Relaxed structures: R-3c MgCO3(10-14) on I-42d CuBS2(110)

2 cells of MgCO3(10-14) on 2 of CuBS2(110), with [20-2-1] along [1-10]; the film is strained by −2.5% and −3.1% in the plane and +2.1% along its normal. The learned potential PET-MAD placed the film on the substrate, for up to three pairs of terminations. DFT then relaxed up to 6 Å on each side of the interface, with the rest of the substrate held and the rest of the film rigid, and the same atoms of each slab alone.

The interface (22 B, 28 C, 22 Cu, 28 Mg, 84 O and 44 S atoms), relaxed in r2SCAN+rVV10:
228
Lattice="4.3286 5.5453 0 -7.1041 5.5453 0 0 0 51.84" pbc="T T F"
S -5.333 6.143 6.81
S 0.383 6.143 6.81
S -1.297 3.591 7.435
S -2.685 9.137 7.435
Cu -4.691 8.105 7.598
Cu 1.025 8.105 7.598
B -6.685 5.457 7.74
B -0.969 5.457 7.74
S -0.821 0.784 8.837
Cu -4.451 5.575 8.838
Cu 1.266 5.575 8.838
S -2.209 6.329 8.837
B -0.667 2.723 9.033
B -2.055 8.269 9.033
S 1.162 3.326 9.257
S -0.226 8.872 9.257
S -1.689 3.298 10.609
S -3.077 8.843 10.609
B -3.548 2.778 10.807
B 2.168 2.778 10.807
Cu -1.385 5.52 10.809
Cu -2.772 11.065 10.809
S -5.016 6.385 10.96
S 0.7 6.385 10.96
S -4.326 3.612 12.369
S 1.391 3.612 12.369
Cu -0.694 2.773 12.555
B -4.246 5.545 12.555
B 1.47 5.545 12.555
Cu -2.082 8.318 12.555
S -2.39 6.092 12.741
S 3.326 6.092 12.741
S -5.248 6.092 14.127
S 0.468 6.092 14.127
B 0 0 14.313
Cu -3.552 2.773 14.313
Cu 2.164 2.773 14.313
B -1.388 5.545 14.313
S -1.468 3.612 14.499
S -2.855 9.158 14.499
S -0.774 0.84 15.886
S -2.161 6.385 15.886
B -0.694 2.773 16.072
Cu -4.246 5.545 16.072
Cu 1.47 5.545 16.072
B -2.082 8.318 16.072
S 1.162 3.319 16.258
S -0.226 8.865 16.258
S -1.696 3.319 17.645
S -3.084 8.865 17.645
Cu 0 0 17.831
B -3.552 2.773 17.831
B 2.164 2.773 17.831
Cu -1.388 5.545 17.831
S -5.02 6.385 18.017
S 0.697 6.385 18.017
S -4.326 3.612 19.404
S 1.391 3.612 19.404
Cu -0.694 2.773 19.589
B -4.246 5.545 19.589
B 1.47 5.545 19.589
Cu -2.082 8.318 19.589
S -2.39 6.092 19.775
S 3.326 6.092 19.775
S -5.277 6.107 21.156
S 0.495 6.082 21.187
Cu -3.476 2.771 21.293
B -1.366 5.544 21.332
B 4.308 5.531 21.348
Cu 2.124 2.788 21.435
S -2.881 9.144 21.541
S -1.411 3.612 21.553
S -0.781 0.851 22.913
S -2.193 6.375 22.863
Cu -4.249 5.529 23.05
B -2.076 8.287 23.102
B -0.623 2.781 23.151
S -0.222 8.862 23.21
Cu 1.447 5.602 23.262
S 1.205 3.339 23.481
B 0.903 7.928 24.32
Cu -6.895 5.395 24.61
S -1.718 3.147 24.696
Cu -1.477 5.378 24.691
S -2.997 8.765 24.77
B -4.847 8.082 24.976
S -4.898 6.221 25.062
S 0.479 6.41 25.126
O 1.934 2.845 26.454
O -0.556 9.022 26.846
O -1.811 5.38 26.894
O 2.996 6.222 26.873
C 1.842 3.791 27.371
O 0.778 4.469 27.425
C -0.34 0.91 27.599
O -2.899 2.904 27.615
C -3.918 3.695 27.615
Mg -4.601 6.404 27.599
C -1.77 6.425 27.612
Mg 1.13 6.49 27.587
O -2.768 7.236 27.607
Mg -2.371 9.195 27.592
Mg -1.089 3.69 27.665
O -6.458 5.635 27.66
O 2.772 3.902 28.219
O -0.249 1.993 28.313
O -3.909 4.704 28.427
O -0.758 6.694 28.368
O -1.369 4.309 29.614
O 1.82 6.296 29.565
O -4.898 7.1 29.563
O -1.785 9.051 29.604
Mg 0.33 1.771 30.338
O 0.644 3.767 30.339
Mg 2.485 4.535 30.346
Mg -3.25 4.531 30.37
C -0.372 4.546 30.375
O -2.927 6.524 30.378
C -3.925 7.32 30.364
Mg -1.07 7.3 30.357
C 1.8 7.301 30.361
O 0.783 8.075 30.376
C -1.776 10.074 30.369
O -2.78 10.87 30.361
O -1.54 1.99 31.139
O -5.12 4.774 31.148
O -3.942 8.334 31.148
O -0.378 5.552 31.162
O 2.175 5.156 32.346
O -1.377 7.929 32.346
O 0.981 1.587 32.357
O -2.571 4.36 32.357
Mg -1.875 2.617 33.139
C 0.986 2.607 33.134
O -0.004 3.409 33.117
Mg -5.427 5.389 33.139
C -2.566 5.38 33.134
Mg 0.289 5.391 33.141
C 3.144 5.401 33.145
O -3.556 6.182 33.117
Mg -3.263 8.164 33.141
C -0.408 8.174 33.145
O 0.582 7.372 33.163
O -2.97 10.145 33.163
O 1.956 2.849 33.934
O -1.596 5.621 33.934
O 3.145 6.419 33.926
O -0.407 9.192 33.926
O -2.178 3.241 35.119
O 0.957 5.218 35.13
O -5.73 6.014 35.119
O -2.595 7.99 35.13
Mg -0.511 0.704 35.914
O -0.219 2.685 35.936
Mg -4.064 3.476 35.914
C -1.208 3.486 35.917
Mg 1.653 3.474 35.912
O -3.771 5.458 35.936
Mg -1.899 6.247 35.912
C 0.962 6.238 35.907
C -4.76 6.259 35.917
O -0.028 7.039 35.89
C -2.59 9.011 35.907
O -3.58 9.812 35.89
O -1.207 4.504 36.699
O 1.932 6.479 36.706
O -4.759 7.277 36.699
O -1.62 9.252 36.706
O 0.157 0.53 37.902
O -3.395 3.303 37.902
O 1.35 4.099 37.891
O -2.202 6.872 37.891
C 0.161 1.551 38.679
O -0.829 2.352 38.663
C -3.391 4.323 38.679
Mg -0.536 4.334 38.686
C 2.32 4.344 38.69
O -4.381 5.125 38.663
O -0.243 6.316 38.708
Mg -4.088 7.107 38.686
C -1.233 7.117 38.69
Mg 1.628 7.105 38.684
O -3.795 9.088 38.708
Mg -1.924 9.878 38.684
O 1.131 1.792 39.479
O -2.421 4.564 39.479
O 2.32 5.362 39.471
O -1.232 8.135 39.471
O 0.135 4.172 40.671
O -3.417 6.945 40.671
O 1.307 7.717 40.671
O -2.245 10.49 40.671
O -1.035 1.63 41.478
C -2.042 2.413 41.451
Mg 0.815 2.428 41.487
O -4.587 4.402 41.478
C -5.594 5.186 41.451
Mg -2.737 5.201 41.487
C 0.129 5.181 41.452
Mg 3.005 5.184 41.489
O -0.877 5.966 41.481
C -3.423 7.953 41.452
Mg -0.547 7.957 41.489
O -4.429 8.739 41.481
O -2.061 3.435 42.22
O 1.127 5.413 42.219
O -5.613 6.208 42.22
O -2.425 8.186 42.219
O 0.508 3.002 43.496
O 3.63 5.026 43.501
O -3.044 5.774 43.496
O 0.078 7.798 43.501
Mg -1.401 3.291 44.146
Mg 0.823 6.015 44.145
Mg -4.953 6.063 44.146
Mg -2.729 8.787 44.145
C 1.47 3.3 44.324
C 3.687 6.031 44.327
C -2.082 6.073 44.324
C 0.135 8.804 44.327
O -1.062 5.277 44.376
O 2.668 6.827 44.381
O -4.614 8.05 44.376
O -0.884 9.6 44.381
O 0.368 0.687 45.041
O -3.184 3.459 45.041
O 1.417 4.324 45.043
O -2.135 7.097 45.043

The strained slab of R-3c MgCO3(10-14) alone (28 C, 28 Mg and 84 O atoms), relaxed in r2SCAN+rVV10:
140
Lattice="4.3286 5.5453 0 -7.1041 5.5453 0 0 0 32" pbc="T T F"
O 1.864 2.62 6.873
O -1.689 5.394 6.873
O 2.926 6.256 6.874
O -0.628 9.028 6.873
O -2.926 2.895 7.547
O 0.801 4.448 7.547
O -6.476 5.666 7.546
O -2.751 7.22 7.545
C -0.397 0.916 7.591
C 1.819 3.646 7.592
C -3.951 3.689 7.591
C -1.731 6.419 7.593
Mg -1.079 3.71 7.767
Mg 1.144 6.437 7.766
Mg -4.631 6.481 7.766
Mg -2.41 9.208 7.766
O -0.352 1.927 8.416
O 2.787 3.937 8.416
O -3.903 4.698 8.416
O -0.763 6.709 8.417
O -1.386 4.309 9.696
O 1.799 6.286 9.696
O -4.938 7.081 9.696
O -1.754 9.058 9.695
Mg 0.287 1.764 10.424
O 0.618 3.754 10.437
Mg -3.265 4.537 10.424
Mg 2.478 4.518 10.424
O -2.934 6.527 10.437
Mg -1.075 7.291 10.424
O 0.772 8.093 10.442
O -2.779 10.865 10.443
C -0.388 4.541 10.465
C -3.941 7.314 10.465
C 1.782 7.31 10.465
C -1.77 10.081 10.466
O -1.563 2.005 11.243
O -5.116 4.777 11.243
O -0.395 5.552 11.245
O -3.946 8.325 11.245
O 0.971 1.589 12.444
O -2.581 4.361 12.444
O 2.165 5.158 12.433
O -1.387 7.931 12.433
Mg -1.886 2.618 13.226
C 0.976 2.609 13.221
O -0.014 3.411 13.204
Mg -5.438 5.391 13.226
C -2.576 5.382 13.221
Mg 0.279 5.393 13.228
C 3.134 5.403 13.231
O -3.566 6.183 13.204
Mg -3.273 8.165 13.228
C -0.418 8.175 13.231
O 0.572 7.374 13.25
O -2.98 10.147 13.25
O 1.946 2.85 14.021
O -1.606 5.623 14.021
O 3.135 6.421 14.013
O -0.417 9.193 14.013
O -2.188 3.243 15.206
O 0.947 5.219 15.216
O -5.74 6.016 15.206
O -2.605 7.992 15.216
Mg -0.522 0.705 16.001
O -0.229 2.687 16.023
Mg -4.074 3.478 16.001
C -1.219 3.488 16.004
Mg 1.642 3.476 15.999
O -3.781 5.459 16.023
Mg -1.91 6.249 15.999
C 0.951 6.24 15.994
C -4.771 6.261 16.004
O -0.039 7.041 15.977
C -2.6 9.012 15.994
O -3.591 9.814 15.977
O -1.218 4.506 16.785
O 1.922 6.481 16.793
O -4.77 7.279 16.785
O -1.63 9.254 16.793
O 0.146 0.532 17.989
O -3.406 3.304 17.989
O 1.34 4.101 17.978
O -2.212 6.874 17.978
O -0.839 2.354 18.749
O -4.391 5.127 18.749
C 0.151 1.552 18.766
C -3.401 4.325 18.766
Mg -0.546 4.336 18.773
C 2.309 4.346 18.776
O -0.253 6.317 18.795
Mg -4.098 7.109 18.773
C -1.243 7.118 18.776
Mg 1.618 7.107 18.771
O -3.805 9.09 18.795
Mg -1.934 9.88 18.771
O 1.121 1.793 19.566
O -2.431 4.566 19.566
O 2.31 5.364 19.558
O -1.242 8.136 19.558
O 0.125 4.174 20.758
O -3.427 6.946 20.758
O 1.297 7.719 20.757
O -2.255 10.492 20.757
C -2.053 2.415 21.538
C -5.605 5.188 21.538
C 0.119 5.182 21.539
C -3.433 7.955 21.539
O -1.045 1.631 21.565
Mg 0.804 2.43 21.574
O -4.597 4.404 21.565
Mg -2.748 5.203 21.574
Mg 2.995 5.186 21.576
O -0.887 5.968 21.568
Mg -0.557 7.959 21.576
O -4.439 8.74 21.568
O -2.071 3.437 22.307
O 1.116 5.415 22.306
O -5.623 6.209 22.307
O -2.436 8.187 22.306
O 0.498 3.003 23.583
O 3.62 5.027 23.588
O -3.054 5.776 23.583
O 0.068 7.8 23.588
Mg -1.411 3.292 24.233
Mg 0.813 6.016 24.232
Mg -4.963 6.065 24.233
Mg -2.739 8.789 24.232
C 1.46 3.302 24.41
C 3.677 6.033 24.414
C -2.092 6.074 24.41
C 0.125 8.806 24.414
O -1.072 5.279 24.463
O 2.657 6.829 24.468
O -4.624 8.051 24.463
O -0.895 9.601 24.468
O 0.357 0.688 25.128
O -3.195 3.461 25.128
O 1.407 4.326 25.129
O -2.145 7.098 25.129
